Relaxed structures: CaBiO3

In CaBiO3, every Bi atom was replaced by P, As or Sb. Each began in the structure of CaBiO3, and the atoms and the lattice relaxed within its symmetry.

CaBiO3 (R-3), relaxed in r2SCAN (VASP):
{"group": "R-3", "cell": {"a": 5.958, "c": 14.747}, "sites": [["Bi", "3a", 0, 0, 0], ["Bi", "3b", 0, 0, 0.5], ["Ca", "6c", 0, 0, 0.2184], ["O", "18f", 0.0305, 0.7343, 0.0883]]}

CaBiO3 (R-3), relaxed in r2SCAN+D3(BJ) (VASP):
{"group": "R-3", "cell": {"a": 5.942, "c": 14.7}, "sites": [["Bi", "3a", 0, 0, 0], ["Bi", "3b", 0, 0, 0.5], ["Ca", "6c", 0, 0, 0.2184], ["O", "18f", 0.0307, 0.2976, 0.0885]]}

CaPO3 (R-3), unstable to distortion according to a learned potential, relaxed in PBEsol (VASP):
{"group": "R-3", "cell": {"a": 5.281, "c": 12.646}, "sites": [["Ca", "6c", 0, 0, 0.2485], ["O", "18f", 0.0296, 0.4564, 0.7453], ["P", "3a", 0, 0, 0], ["P", "3b", 0, 0, 0.5]]}

CaPO3 (R-3), unstable to distortion according to a learned potential, relaxed in r2SCAN+D3(BJ) (VASP):
{"group": "R-3", "cell": {"a": 5.275, "c": 12.628}, "sites": [["Ca", "6c", 0, 0, 0.2487], ["O", "18f", 0.0303, 0.4593, 0.745], ["P", "3a", 0, 0, 0], ["P", "3b", 0, 0, 0.5]]}

CaAsO3 (R-3), unstable to distortion according to a learned potential, relaxed in PBEsol (VASP):
{"group": "R-3", "cell": {"a": 5.518, "c": 13.101}, "sites": [["As", "3a", 0, 0, 0], ["As", "3b", 0, 0, 0.5], ["Ca", "6c", 0, 0, 0.243], ["O", "18f", 0.0276, 0.4324, 0.7485]]}

CaAsO3 (R-3), unstable to distortion according to a learned potential, relaxed in r2SCAN+D3(BJ) (VASP):
{"group": "R-3", "cell": {"a": 5.502, "c": 13.042}, "sites": [["As", "3a", 0, 0, 0], ["As", "3b", 0, 0, 0.5], ["Ca", "6c", 0, 0, 0.2451], ["O", "18f", 0.0279, 0.4363, 0.7477]]}

CaSbO3 (R-3), relaxed in PBEsol (VASP):
{"group": "R-3", "cell": {"a": 5.804, "c": 14.015}, "sites": [["Ca", "6c", 0, 0, 0.2269], ["O", "18f", 0.0363, 0.411, 0.7523], ["Sb", "3a", 0, 0, 0], ["Sb", "3b", 0, 0, 0.5]]}

CaSbO3 (R-3), relaxed in r2SCAN+D3(BJ) (VASP):
{"group": "R-3", "cell": {"a": 5.805, "c": 13.871}, "sites": [["Ca", "6c", 0, 0, 0.2302], ["O", "18f", 0.0362, 0.4133, 0.7515], ["Sb", "3a", 0, 0, 0], ["Sb", "3b", 0, 0, 0.5]]}

CaSbO3 (R-3), held on the lattice of CaBiO3, relaxed in r2SCAN (VASP):
{"group": "R-3", "cell": {"a": 5.958, "c": 14.746}, "sites": [["Ca", "6c", 0, 0, 0.2198], ["O", "18f", 0.0422, 0.6233, 0.752], ["Sb", "3a", 0, 0, 0], ["Sb", "3b", 0, 0, 0.5]]}

CaSbO3 (R-3), held on the lattice of CaBiO3, relaxed in PBEsol (VASP):
{"group": "R-3", "cell": {"a": 5.931, "c": 14.789}, "sites": [["Ca", "6c", 0, 0, 0.2178], ["O", "18f", 0.0413, 0.7494, 0.0863], ["Sb", "3a", 0, 0, 0], ["Sb", "3b", 0, 0, 0.5]]}

CaSbO3 (R-3), held on the lattice of CaBiO3, relaxed in r2SCAN+D3(BJ) (VASP):
{"group": "R-3", "cell": {"a": 5.942, "c": 14.7}, "sites": [["Ca", "6c", 0, 0, 0.2199], ["O", "18f", 0.0418, 0.6236, 0.752], ["Sb", "3a", 0, 0, 0], ["Sb", "3b", 0, 0, 0.5]]}
